Relaxed structures: P63/mmc Dy(10-10) on Pm-3m KMgF3(100)

3 cells of Dy(10-10) on 4 of KMgF3(100), with [0001] along [011]; the film is strained by +2.9% and +0.4% in the plane and −1.0% along its normal. The learned potential PET-MAD placed the film on the substrate, for up to three pairs of terminations. DFT then relaxed up to 6 Å on each side of the interface, with the rest of the substrate held and the rest of the film rigid, and the same atoms of each slab alone.

The interface (Dy24F60K20Mg20), relaxed in r2SCAN+rVV10:
124
Lattice="3.95 3.95 0 -7.9 7.9 0 0 0 44.8" pbc="T T F"
F 1.971 1.975 7.017
F -1.979 5.925 7.017
F 1.971 5.925 7.017
F -1.979 9.875 7.017
K -0.001 3.949 7.092
K 3.949 3.949 7.092
K -3.951 7.899 7.092
K -0.001 7.899 7.092
F -0.002 1.975 9.011
Mg 1.972 1.975 8.996
F -1.976 3.95 9.013
F 1.974 3.95 9.013
F -3.952 5.925 9.011
Mg -1.978 5.925 8.996
F -0.002 5.925 9.011
Mg 1.972 5.925 8.996
F -5.926 7.9 9.013
F -1.976 7.9 9.013
F -3.952 9.875 9.011
Mg -1.978 9.875 8.996
F 1.973 1.975 10.989
K -0.003 3.946 11.001
K 3.947 3.946 11.001
F -1.977 5.925 10.989
F 1.973 5.925 10.989
K -3.953 7.896 11.001
K -0.003 7.896 11.001
F -1.977 9.875 10.989
Mg -1.975 1.975 12.975
F 0 1.975 12.975
Mg 1.975 1.975 12.975
F -1.975 3.95 12.975
F 1.975 3.95 12.975
Mg -5.925 5.925 12.975
F -3.95 5.925 12.975
Mg -1.975 5.925 12.975
F 0 5.925 12.975
F -5.925 7.9 12.975
F -1.975 7.9 12.975
F -3.95 9.875 12.975
K 0 0 14.95
F -1.975 1.975 14.95
F 1.975 1.975 14.95
K -3.95 3.95 14.95
K 0 3.95 14.95
F -5.925 5.925 14.95
F -1.975 5.925 14.95
K -3.95 7.9 14.95
Mg -1.975 1.975 16.925
F 0 1.975 16.925
Mg 1.975 1.975 16.925
F -1.975 3.95 16.925
F 1.975 3.95 16.925
Mg -5.925 5.925 16.925
F -3.95 5.925 16.925
Mg -1.975 5.925 16.925
F 0 5.925 16.925
F -5.925 7.9 16.925
F -1.975 7.9 16.925
F -3.95 9.875 16.925
K 0 0 18.9
F -1.975 1.975 18.9
F 1.975 1.975 18.9
K -3.95 3.95 18.9
K 0 3.95 18.9
F -5.925 5.925 18.9
F -1.975 5.925 18.9
K -3.95 7.9 18.9
F 0.005 1.977 20.826
F -1.974 3.955 20.826
F -3.948 5.931 20.842
F -5.919 7.903 20.843
Mg -1.963 1.987 20.881
Mg 1.97 1.969 20.89
F 1.98 3.951 20.923
Mg -5.91 5.941 20.908
Mg -1.982 5.92 20.891
F 0.001 5.931 20.924
F -1.973 7.907 20.941
F -3.943 9.878 20.942
K -0.004 3.947 22.815
K -3.95 3.977 22.831
K -7.872 7.901 22.831
F 1.842 1.855 22.884
F -1.841 2.111 22.855
F -2.099 5.794 22.884
F -5.777 6.074 22.93
K -3.943 7.909 22.86
F 2.006 3.974 24.504
F 0.02 5.954 24.506
F -1.969 7.9 24.554
F -3.953 9.88 24.555
Mg 2.042 2.107 24.849
Mg 1.892 5.844 24.81
Mg -1.849 5.996 24.852
Mg -2.062 9.791 24.942
F -0.026 2.113 25.184
F -1.845 3.928 25.181
F -3.877 5.885 25.23
F -5.977 7.979 25.228
Dy -0.757 3.215 27.223
Dy -3.662 5.663 27.499
Dy -6.221 8.209 27.494
Dy 2.375 3.763 28.492
Dy -0.21 6.352 28.49
Dy -2.931 8.945 28.54
Dy 0.385 1.797 30.408
Dy -2.178 4.361 30.408
Dy -4.875 7.005 30.479
Dy -1.559 7.667 31.447
Dy 1.078 5.057 31.479
Dy -4.211 10.317 31.45
Dy -0.906 3.071 33.588
Dy -3.539 5.704 33.588
Dy -6.172 8.337 33.588
Dy 2.385 3.731 34.614
Dy -0.248 6.364 34.614
Dy -2.882 8.997 34.614
Dy 0.409 1.757 36.608
Dy -2.224 4.391 36.608
Dy -4.857 7.024 36.608
Dy 1.072 5.048 37.644
Dy -1.561 7.682 37.644
Dy -4.195 10.315 37.644

The strained slab of P63/mmc Dy(10-10) alone (Dy24), relaxed in r2SCAN+rVV10:
24
Lattice="3.95 3.95 0 -7.9 7.9 0 0 0 24" pbc="T T F"
Dy -0.854 3.13 6.962
Dy -3.487 5.763 6.962
Dy -6.121 8.397 6.962
Dy 2.438 3.788 8.011
Dy -0.196 6.422 8.011
Dy -2.829 9.055 8.011
Dy 0.463 1.814 9.9
Dy -2.17 4.447 9.9
Dy -4.804 7.08 9.9
Dy 1.121 5.106 10.952
Dy -1.512 7.739 10.952
Dy -4.146 10.372 10.952
Dy -0.854 3.132 13.094
Dy -3.488 5.765 13.094
Dy -6.121 8.399 13.094
Dy 2.436 3.792 14.12
Dy -0.197 6.425 14.12
Dy -2.83 9.059 14.12
Dy 0.461 1.819 16.114
Dy -2.172 4.452 16.114
Dy -4.806 7.085 16.114
Dy 1.123 5.11 17.151
Dy -1.51 7.743 17.151
Dy -4.143 10.376 17.151

The interface (Dy24F60K20Mg20), relaxed in r2SCAN+rVV10:
124
Lattice="3.95 3.95 0 -7.9 7.9 0 0 0 44.8" pbc="T T F"
F -0.003 1.976 6.846
F -1.984 3.95 6.846
F 1.966 3.95 6.846
F -3.953 5.926 6.846
F -0.003 5.926 6.846
F -5.934 7.899 6.846
F -1.984 7.899 6.846
F -3.953 9.876 6.846
Mg 1.971 1.976 6.955
Mg -1.979 5.926 6.955
Mg 1.971 5.926 6.955
Mg -1.979 9.876 6.955
K -0.003 3.949 8.84
K 3.947 3.949 8.84
K -3.953 7.899 8.84
K -0.003 7.899 8.84
F 1.974 1.975 8.894
F -1.976 5.925 8.894
F 1.974 5.925 8.894
F -1.976 9.875 8.894
Mg -1.974 1.976 10.875
F -0.002 1.975 10.867
Mg 1.976 1.976 10.875
F -1.979 3.951 10.868
F 1.971 3.95 10.868
Mg -5.924 5.926 10.875
F -3.952 5.925 10.867
Mg -1.974 5.926 10.875
F -0.002 5.925 10.867
F -5.929 7.901 10.868
F -1.979 7.901 10.868
F -3.952 9.875 10.867
K 0 0 12.856
F -1.975 1.975 12.856
F 1.975 1.975 12.856
K -3.95 3.95 12.856
K 0 3.95 12.856
F -5.925 5.925 12.856
F -1.975 5.925 12.856
K -3.95 7.9 12.856
Mg -1.975 1.975 14.831
F 0 1.975 14.831
Mg 1.975 1.975 14.831
F -1.975 3.95 14.831
F 1.975 3.95 14.831
Mg -5.925 5.925 14.831
F -3.95 5.925 14.831
Mg -1.975 5.925 14.831
F 0 5.925 14.831
F -5.925 7.9 14.831
F -1.975 7.9 14.831
F -3.95 9.875 14.831
K 0 0 16.806
F -1.975 1.975 16.806
F 1.975 1.975 16.806
K -3.95 3.95 16.806
K 0 3.95 16.806
F -5.925 5.925 16.806
F -1.975 5.925 16.806
K -3.95 7.9 16.806
Mg -1.975 1.975 18.781
F 0 1.975 18.781
Mg 1.975 1.975 18.781
F -1.975 3.95 18.781
F 1.975 3.95 18.781
Mg -5.925 5.925 18.781
F -3.95 5.925 18.781
Mg -1.975 5.925 18.781
F 0 5.925 18.781
F -5.925 7.9 18.781
F -1.975 7.9 18.781
F -3.95 9.875 18.781
K 0 -0.001 20.746
F -1.978 1.978 20.766
F 1.976 1.974 20.769
K -3.949 3.949 20.78
K -0.002 3.952 20.767
F -5.921 5.921 20.765
F -1.974 5.924 20.782
K -3.947 7.897 20.767
F -0.013 1.975 22.729
F 1.975 3.963 22.728
F -5.922 7.884 22.728
F -3.935 9.872 22.728
Mg -1.972 1.972 22.764
F -1.978 3.924 22.768
Mg -5.925 5.925 22.763
F -3.973 5.919 22.767
Mg -1.974 5.923 22.782
F 0.026 5.928 22.768
F -1.969 7.923 22.767
Mg -5.924 9.874 22.768
K -7.898 7.898 24.524
K -0.035 3.984 24.691
F -1.974 5.924 24.68
K -3.913 7.863 24.688
F -5.923 9.873 24.696
K -3.948 3.948 24.793
F -1.867 1.867 24.947
F -6.028 6.027 24.946
Dy 2.391 5.508 27.252
Dy -2.382 10.28 27.251
Dy -5.92 9.868 28.086
Dy -0.531 4.479 28.645
Dy -3.407 7.356 28.642
Dy 0.006 7.892 28.607
Dy -3.944 11.842 30.238
Dy 1.556 6.342 30.632
Dy -1.544 9.442 30.632
Dy -1.97 5.918 31.328
Dy 0.739 3.209 31.465
Dy -4.677 8.626 31.463
Dy 2.64 5.258 33.554
Dy 0.007 7.891 33.554
Dy -2.627 10.525 33.554
Dy -0.653 4.601 34.58
Dy -3.286 7.235 34.58
Dy -5.919 9.868 34.58
Dy -2.628 2.628 36.573
Dy -5.261 5.261 36.573
Dy -7.895 7.894 36.573
Dy 0.668 3.286 37.61
Dy -1.966 5.919 37.61
Dy -4.599 8.552 37.61
